Relaxed structures from a DFT study of SiI2CH2CHCH2 adsorbed on Si-terminated CoSi2(111)

They can include metastable forms and reference structures, such as a clean host or a free molecule. Learned potentials proposed many of the starting structures, and made any amorphous part.

A slab (C3Co36H5I2Si73), relaxed in rev-vdW-DF2 with the first 54 atoms held:
119
Lattice="11.3475 0 0 -5.6737 9.8272 0 0 0 27.5" pbc="T T F"
Si 0 2.184 6
Si 3.783 2.184 6
Si 7.565 2.184 6
Si -1.891 5.46 6
Si 1.891 5.46 6
Si 5.674 5.46 6
Si -3.782 8.735 6
Si 0 8.735 6
Si 3.783 8.735 6
Co 1.891 1.092 6.772
Co 5.674 1.092 6.772
Co 9.456 1.092 6.772
Co 0 4.368 6.772
Co 3.783 4.368 6.772
Co 7.565 4.368 6.772
Co -1.891 7.643 6.772
Co 1.891 7.643 6.772
Co 5.674 7.643 6.772
Si 0 0 7.544
Si 3.783 0 7.544
Si 7.565 0 7.544
Si -1.891 3.276 7.544
Si 1.891 3.276 7.544
Si 5.674 3.276 7.544
Si -3.783 6.552 7.544
Si 0 6.552 7.544
Si 3.783 6.552 7.544
Si 1.891 1.092 9.088
Si 5.674 1.092 9.088
Si 9.456 1.092 9.088
Si 0 4.368 9.088
Si 3.783 4.368 9.088
Si 7.565 4.368 9.088
Si -1.891 7.643 9.088
Si 1.891 7.643 9.088
Si 5.674 7.643 9.088
Co 0 0 9.861
Co 3.783 0 9.861
Co 7.565 0 9.861
Co -1.891 3.276 9.861
Co 1.891 3.276 9.861
Co 5.674 3.276 9.861
Co -3.783 6.552 9.861
Co 0 6.552 9.861
Co 3.783 6.552 9.861
Si 0 2.184 10.633
Si 3.783 2.184 10.633
Si 7.565 2.184 10.633
Si -1.891 5.46 10.633
Si 1.891 5.46 10.633
Si 5.674 5.46 10.633
Si -3.782 8.735 10.633
Si 0 8.735 10.633
Si 3.783 8.735 10.633
Si -1.867 3.264 12.183
Si 1.911 3.277 12.188
Si 5.696 3.273 12.185
Si -3.762 6.545 12.184
Si 0.027 6.543 12.188
Si 3.803 6.545 12.182
Si -1.856 9.796 12.193
Si 1.926 9.801 12.194
Si 5.687 9.801 12.198
Co 0.02 2.171 12.929
Co 3.801 2.163 12.919
Co 7.588 2.173 12.922
Co -1.876 5.454 12.923
Co 5.694 5.462 12.945
Co -3.758 8.72 12.94
Co 1.909 5.471 12.963
Co 0.041 8.709 12.961
Co 3.799 8.705 12.984
Si 1.904 1.081 13.698
Si 5.695 1.078 13.678
Si 9.468 1.075 13.705
Si 0.013 4.362 13.69
Si 3.8 4.359 13.661
Si 7.579 4.359 13.685
Si -1.87 7.629 13.722
Si 1.916 7.633 13.798
Si 5.696 7.639 13.75
Si 0.002 2.185 15.232
Si 3.789 2.162 15.223
Si 7.572 2.196 15.224
Si -1.868 5.431 15.215
Si 5.694 5.464 15.246
Si -3.743 8.729 15.236
Si 1.884 5.467 15.283
Si 0.027 8.705 15.28
Si 3.819 8.683 15.309
Co 3.787 4.345 15.932
Co 1.904 1.077 16.011
Co 5.677 1.078 15.962
Co 9.441 1.079 16.005
Co 0.008 4.357 15.991
Co 7.579 4.373 15.989
Co -1.883 7.617 16.042
Co 5.756 7.669 16.107
Co 1.913 7.632 16.252
Si -0.002 0.079 16.632
Si 5.681 3.261 16.631
Si 7.548 0.066 16.676
Si 1.908 3.263 16.657
Si 9.454 3.268 16.683
Si -3.756 6.521 16.697
Si -0.046 6.514 16.713
Si 3.832 6.458 16.718
Si -1.88 9.821 16.673
C 6.162 7.127 18.213
C 4.672 6.769 18.465
Si 2.068 7.706 18.516
H 6.775 6.339 18.704
H 6.469 8.07 18.687
H 4.201 8.873 18.819
H 4.583 5.831 19.035
C 3.861 7.873 19.147
I 1.262 5.636 19.775
I 0.86 9.582 19.753
H 3.916 7.838 20.246

A slab (C3Co36H5I2Si73), relaxed in rev-vdW-DF2 with the first 54 atoms held:
119
Lattice="11.3475 0 0 -5.6737 9.8272 0 0 0 27.5" pbc="T T F"
Si 0 2.184 6
Si 3.783 2.184 6
Si 7.565 2.184 6
Si -1.891 5.46 6
Si 1.891 5.46 6
Si 5.674 5.46 6
Si -3.782 8.735 6
Si 0 8.735 6
Si 3.783 8.735 6
Co 1.891 1.092 6.772
Co 5.674 1.092 6.772
Co 9.456 1.092 6.772
Co 0 4.368 6.772
Co 3.783 4.368 6.772
Co 7.565 4.368 6.772
Co -1.891 7.643 6.772
Co 1.891 7.643 6.772
Co 5.674 7.643 6.772
Si 0 0 7.544
Si 3.783 0 7.544
Si 7.565 0 7.544
Si -1.891 3.276 7.544
Si 1.891 3.276 7.544
Si 5.674 3.276 7.544
Si -3.783 6.552 7.544
Si 0 6.552 7.544
Si 3.783 6.552 7.544
Si 1.891 1.092 9.088
Si 5.674 1.092 9.088
Si 9.456 1.092 9.088
Si 0 4.368 9.088
Si 3.783 4.368 9.088
Si 7.565 4.368 9.088
Si -1.891 7.643 9.088
Si 1.891 7.643 9.088
Si 5.674 7.643 9.088
Co 0 0 9.861
Co 3.783 0 9.861
Co 7.565 0 9.861
Co -1.891 3.276 9.861
Co 1.891 3.276 9.861
Co 5.674 3.276 9.861
Co -3.783 6.552 9.861
Co 0 6.552 9.861
Co 3.783 6.552 9.861
Si 0 2.184 10.633
Si 3.783 2.184 10.633
Si 7.565 2.184 10.633
Si -1.891 5.46 10.633
Si 1.891 5.46 10.633
Si 5.674 5.46 10.633
Si -3.782 8.735 10.633
Si 0 8.735 10.633
Si 3.783 8.735 10.633
Si -1.874 3.263 12.181
Si 1.896 3.255 12.187
Si 5.716 3.276 12.198
Si -3.767 6.536 12.182
Si 0.022 6.543 12.179
Si 3.802 6.574 12.195
Si -5.661 9.815 12.182
Si -1.883 9.806 12.186
Si 1.919 9.819 12.191
Co 3.813 2.173 12.912
Co -1.873 5.447 12.916
Co 1.911 5.45 12.921
Co 5.688 5.477 12.949
Co -3.786 8.707 12.942
Co 0.02 8.727 12.926
Co -0.008 2.163 12.962
Co 7.61 2.165 12.972
Co 3.809 8.759 12.996
Si 1.909 1.081 13.659
Si 5.693 1.084 13.704
Si 0.01 4.365 13.691
Si 3.798 4.363 13.679
Si 7.579 4.369 13.704
Si -1.878 7.635 13.686
Si 1.904 7.633 13.704
Si 9.472 1.093 13.815
Si 5.68 7.644 13.78
Si 3.803 2.177 15.219
Si 1.869 5.439 15.223
Si -1.878 5.49 15.201
Si -3.755 8.698 15.239
Si -0.006 8.716 15.226
Si 0.001 2.209 15.262
Si 7.598 2.174 15.277
Si 5.678 5.486 15.267
Si 3.784 8.761 15.299
Co 1.905 1.087 15.933
Co 5.689 1.097 16.015
Co -0.019 4.365 16.001
Co 3.787 4.36 15.968
Co 7.569 4.375 16.002
Co -1.886 7.644 15.996
Co 1.906 7.624 16.009
Co 5.661 7.666 16.234
Co 9.478 1.107 16.363
Si 0.093 0.036 16.593
Si 3.783 0.014 16.669
Si 1.9 3.273 16.653
Si 5.667 3.283 16.662
Si -1.915 3.377 16.691
Si -3.731 6.521 16.705
Si -0.001 6.546 16.7
Si 3.728 6.488 16.674
Si 1.794 9.762 16.664
C 10.305 0.727 18.316
C 9.375 1.903 18.288
Si 5.432 7.862 18.486
H -0.043 1.081 18.636
H 8.366 1.749 18.69
H -1.504 2.768 18.797
H 3.22 8.971 18.828
C 4.257 9.277 19.048
I 4.508 5.878 19.791
I -3.821 8.424 19.823
H 4.354 9.405 20.139

A slab (C3Co36H5I2Si73), relaxed in rev-vdW-DF2 with the first 54 atoms held:
119
Lattice="11.3475 0 0 -5.6737 9.8272 0 0 0 27.5" pbc="T T F"
Si 0 2.184 6
Si 3.783 2.184 6
Si 7.565 2.184 6
Si -1.891 5.46 6
Si 1.891 5.46 6
Si 5.674 5.46 6
Si -3.782 8.735 6
Si 0 8.735 6
Si 3.783 8.735 6
Co 1.891 1.092 6.772
Co 5.674 1.092 6.772
Co 9.456 1.092 6.772
Co 0 4.368 6.772
Co 3.783 4.368 6.772
Co 7.565 4.368 6.772
Co -1.891 7.643 6.772
Co 1.891 7.643 6.772
Co 5.674 7.643 6.772
Si 0 0 7.544
Si 3.783 0 7.544
Si 7.565 0 7.544
Si -1.891 3.276 7.544
Si 1.891 3.276 7.544
Si 5.674 3.276 7.544
Si -3.783 6.552 7.544
Si 0 6.552 7.544
Si 3.783 6.552 7.544
Si 1.891 1.092 9.088
Si 5.674 1.092 9.088
Si 9.456 1.092 9.088
Si 0 4.368 9.088
Si 3.783 4.368 9.088
Si 7.565 4.368 9.088
Si -1.891 7.643 9.088
Si 1.891 7.643 9.088
Si 5.674 7.643 9.088
Co 0 0 9.861
Co 3.783 0 9.861
Co 7.565 0 9.861
Co -1.891 3.276 9.861
Co 1.891 3.276 9.861
Co 5.674 3.276 9.861
Co -3.783 6.552 9.861
Co 0 6.552 9.861
Co 3.783 6.552 9.861
Si 0 2.184 10.633
Si 3.783 2.184 10.633
Si 7.565 2.184 10.633
Si -1.891 5.46 10.633
Si 1.891 5.46 10.633
Si 5.674 5.46 10.633
Si -3.782 8.735 10.633
Si 0 8.735 10.633
Si 3.783 8.735 10.633
Si 3.813 0.002 12.189
Si -1.861 3.268 12.185
Si 1.919 3.269 12.181
Si 5.699 3.265 12.188
Si 0.031 6.525 12.197
Si 3.793 6.523 12.193
Si 7.575 6.519 12.193
Si -5.645 9.822 12.185
Si 1.916 9.813 12.182
Co 0.025 2.184 12.947
Co 7.596 2.175 12.925
Co -1.874 5.442 12.941
Co -3.753 8.714 12.918
Co 0.025 8.722 12.931
Co 3.807 8.721 12.921
Co 3.81 2.197 12.961
Co 1.913 5.43 12.983
Co 5.674 5.431 12.96
Si 1.912 1.081 13.661
Si 5.695 1.087 13.689
Si 9.477 1.081 13.686
Si 7.577 4.351 13.721
Si -1.869 7.63 13.698
Si 1.916 7.627 13.706
Si 5.689 7.627 13.677
Si 0.01 4.362 13.75
Si 3.79 4.357 13.797
Si 0.006 2.186 15.248
Si 7.57 2.154 15.215
Si -1.904 5.452 15.237
Si -3.759 8.712 15.222
Si 0.029 8.736 15.233
Si 3.805 8.747 15.224
Si 3.814 2.19 15.281
Si 1.882 5.408 15.307
Si 5.67 5.427 15.28
Co 1.909 1.067 15.933
Co 5.689 1.082 15.99
Co 9.464 1.095 15.989
Co 7.581 4.34 16.04
Co -1.881 7.627 16.012
Co 1.933 7.63 16.009
Co 5.696 7.627 15.962
Co -0.056 4.394 16.104
Co 3.78 4.353 16.253
Si 0.02 6.633 16.633
Si -5.664 9.81 16.631
Si 1.855 3.181 16.713
Si 5.737 3.24 16.711
Si 9.449 3.243 16.699
Si 7.569 6.543 16.673
Si 3.821 6.614 16.676
Si -1.894 9.811 16.654
Si 1.91 9.819 16.685
C -0.489 3.848 18.213
C 1.003 3.491 18.458
Si 3.609 4.427 18.514
H -1.099 3.069 18.721
H -0.791 4.797 18.678
H 1.476 5.594 18.822
H 1.093 2.55 19.023
C 1.815 4.591 19.145
I 4.419 2.359 19.775
I 4.811 6.307 19.752
H 1.761 4.551 20.244

A slab (C3Co36H5I2Si73), relaxed in rev-vdW-DF2 with the first 54 atoms held:
119
Lattice="11.3475 0 0 -5.6737 9.8272 0 0 0 27.5" pbc="T T F"
Si 0 2.184 6
Si 3.783 2.184 6
Si 7.565 2.184 6
Si -1.891 5.46 6
Si 1.891 5.46 6
Si 5.674 5.46 6
Si -3.782 8.735 6
Si 0 8.735 6
Si 3.783 8.735 6
Co 1.891 1.092 6.772
Co 5.674 1.092 6.772
Co 9.456 1.092 6.772
Co 0 4.368 6.772
Co 3.783 4.368 6.772
Co 7.565 4.368 6.772
Co -1.891 7.643 6.772
Co 1.891 7.643 6.772
Co 5.674 7.643 6.772
Si 0 0 7.544
Si 3.783 0 7.544
Si 7.565 0 7.544
Si -1.891 3.276 7.544
Si 1.891 3.276 7.544
Si 5.674 3.276 7.544
Si -3.783 6.552 7.544
Si 0 6.552 7.544
Si 3.783 6.552 7.544
Si 1.891 1.092 9.088
Si 5.674 1.092 9.088
Si 9.456 1.092 9.088
Si 0 4.368 9.088
Si 3.783 4.368 9.088
Si 7.565 4.368 9.088
Si -1.891 7.643 9.088
Si 1.891 7.643 9.088
Si 5.674 7.643 9.088
Co 0 0 9.861
Co 3.783 0 9.861
Co 7.565 0 9.861
Co -1.891 3.276 9.861
Co 1.891 3.276 9.861
Co 5.674 3.276 9.861
Co -3.783 6.552 9.861
Co 0 6.552 9.861
Co 3.783 6.552 9.861
Si 0 2.184 10.633
Si 3.783 2.184 10.633
Si 7.565 2.184 10.633
Si -1.891 5.46 10.633
Si 1.891 5.46 10.633
Si 5.674 5.46 10.633
Si -3.782 8.735 10.633
Si 0 8.735 10.633
Si 3.783 8.735 10.633
Si -1.865 3.253 12.189
Si 1.915 3.251 12.188
Si 5.709 3.284 12.193
Si -3.757 6.539 12.187
Si 0.028 6.539 12.183
Si 3.812 6.553 12.19
Si -5.653 9.809 12.181
Si -1.882 9.804 12.191
Si 1.933 9.811 12.193
Co 3.821 2.169 12.921
Co 7.59 2.171 12.939
Co -1.862 5.443 12.922
Co 1.915 5.439 12.923
Co 0.024 8.727 12.923
Co 0.019 2.16 12.951
Co 5.699 5.476 12.958
Co -3.783 8.708 12.961
Co 3.823 8.728 12.986
Si 1.916 1.078 13.674
Si 5.699 1.077 13.709
Si 9.471 1.089 13.749
Si 0.02 4.352 13.702
Si 3.804 4.359 13.682
Si 7.587 4.365 13.696
Si -1.875 7.63 13.69
Si 1.912 7.629 13.681
Si 5.69 7.638 13.803
Si 3.825 2.164 15.229
Si 7.566 2.188 15.239
Si 1.891 5.444 15.23
Si -1.858 5.452 15.219
Si -0.007 8.713 15.22
Si -0.016 2.165 15.262
Si 5.686 5.475 15.278
Si -3.772 8.705 15.279
Si 3.825 8.746 15.3
Co 1.923 1.084 15.951
Co 5.713 1.068 16.031
Co 0.024 4.352 16.017
Co 3.801 4.356 15.968
Co 7.566 4.371 15.993
Co -1.882 7.626 15.991
Co 1.902 7.643 15.962
Co 9.406 1.123 16.108
Co 5.679 7.631 16.276
Si 1.923 3.267 16.647
Si 0.066 0.07 16.699
Si 5.673 3.267 16.667
Si -1.893 3.356 16.651
Si -3.707 6.51 16.714
Si 0.015 6.546 16.676
Si 3.712 6.5 16.687
Si -1.876 9.824 16.664
Si 1.894 9.785 16.685
C 9.106 0.548 18.206
C 10.638 0.511 18.425
Si 5.604 7.615 18.515
H 3.022 9.413 18.584
H -0.357 1.527 18.669
H 8.617 1.351 18.778
C 5.477 9.302 19.424
I 3.583 6.312 19.606
H -4.837 9.561 19.715
I 7.53 6.432 19.767
H 4.869 9.219 20.341

A slab (C3Co36H5I2Si73), relaxed in rev-vdW-DF2 with the first 54 atoms held:
119
Lattice="11.3475 0 0 -5.6737 9.8272 0 0 0 27.5" pbc="T T F"
Si 0 2.184 6
Si 3.783 2.184 6
Si 7.565 2.184 6
Si -1.891 5.46 6
Si 1.891 5.46 6
Si 5.674 5.46 6
Si -3.782 8.735 6
Si 0 8.735 6
Si 3.783 8.735 6
Co 1.891 1.092 6.772
Co 5.674 1.092 6.772
Co 9.456 1.092 6.772
Co 0 4.368 6.772
Co 3.783 4.368 6.772
Co 7.565 4.368 6.772
Co -1.891 7.643 6.772
Co 1.891 7.643 6.772
Co 5.674 7.643 6.772
Si 0 0 7.544
Si 3.783 0 7.544
Si 7.565 0 7.544
Si -1.891 3.276 7.544
Si 1.891 3.276 7.544
Si 5.674 3.276 7.544
Si -3.783 6.552 7.544
Si 0 6.552 7.544
Si 3.783 6.552 7.544
Si 1.891 1.092 9.088
Si 5.674 1.092 9.088
Si 9.456 1.092 9.088
Si 0 4.368 9.088
Si 3.783 4.368 9.088
Si 7.565 4.368 9.088
Si -1.891 7.643 9.088
Si 1.891 7.643 9.088
Si 5.674 7.643 9.088
Co 0 0 9.861
Co 3.783 0 9.861
Co 7.565 0 9.861
Co -1.891 3.276 9.861
Co 1.891 3.276 9.861
Co 5.674 3.276 9.861
Co -3.783 6.552 9.861
Co 0 6.552 9.861
Co 3.783 6.552 9.861
Si 0 2.184 10.633
Si 3.783 2.184 10.633
Si 7.565 2.184 10.633
Si -1.891 5.46 10.633
Si 1.891 5.46 10.633
Si 5.674 5.46 10.633
Si -3.782 8.735 10.633
Si 0 8.735 10.633
Si 3.783 8.735 10.633
Si 7.58 0.007 12.192
Si -1.868 3.276 12.19
Si 1.914 3.265 12.183
Si 5.698 3.263 12.185
Si -3.755 6.532 12.183
Si 0.006 6.534 12.193
Si 3.822 6.529 12.191
Si -5.648 9.803 12.189
Si -1.869 9.805 12.188
Co 0.025 2.164 12.923
Co 3.797 2.167 12.922
Co 1.914 5.454 12.921
Co 0.02 8.722 12.936
Co 3.791 8.721 12.923
Co 7.587 2.201 12.958
Co -1.89 5.45 12.986
Co 5.717 5.432 12.963
Co -3.757 8.711 12.951
Si 1.907 1.075 13.702
Si 5.689 1.089 13.695
Si 9.472 1.085 13.683
Si 0.015 4.353 13.68
Si 3.801 4.354 13.691
Si -1.871 7.64 13.748
Si 1.901 7.629 13.709
Si 5.687 7.63 13.675
Si 7.583 4.362 13.805
Si 0.03 2.167 15.228
Si 3.779 2.177 15.22
Si 1.927 5.437 15.218
Si 0.031 8.742 15.237
Si 3.769 8.716 15.231
Si 7.581 2.2 15.278
Si 5.69 5.429 15.281
Si -1.905 5.471 15.302
Si -3.737 8.716 15.261
Co 1.893 1.074 16.018
Co 5.699 1.097 15.992
Co 9.463 1.081 15.969
Co 3.798 4.348 15.994
Co 0.014 4.366 15.962
Co 1.879 7.62 16.03
Co 5.667 7.635 15.952
Co -1.812 7.679 16.106
Co 7.584 4.357 16.277
Si 3.806 0.082 16.652
Si -1.802 3.225 16.687
Si 5.618 3.233 16.718
Si 1.891 3.269 16.677
Si 0.017 6.51 16.682
Si 3.783 6.547 16.667
Si -3.825 6.624 16.699
Si 1.909 9.818 16.666
Si 5.66 9.821 16.652
C -1.52 7.104 18.204
C -3.051 7.066 18.423
Si 7.65 4.345 18.517
H -1.109 6.143 18.582
H -3.406 8.082 18.664
H -1.031 7.907 18.775
C 7.786 6.033 19.427
I -1.678 3.037 19.603
H 6.755 6.296 19.723
I 5.719 3.171 19.771
H -2.948 5.951 20.34
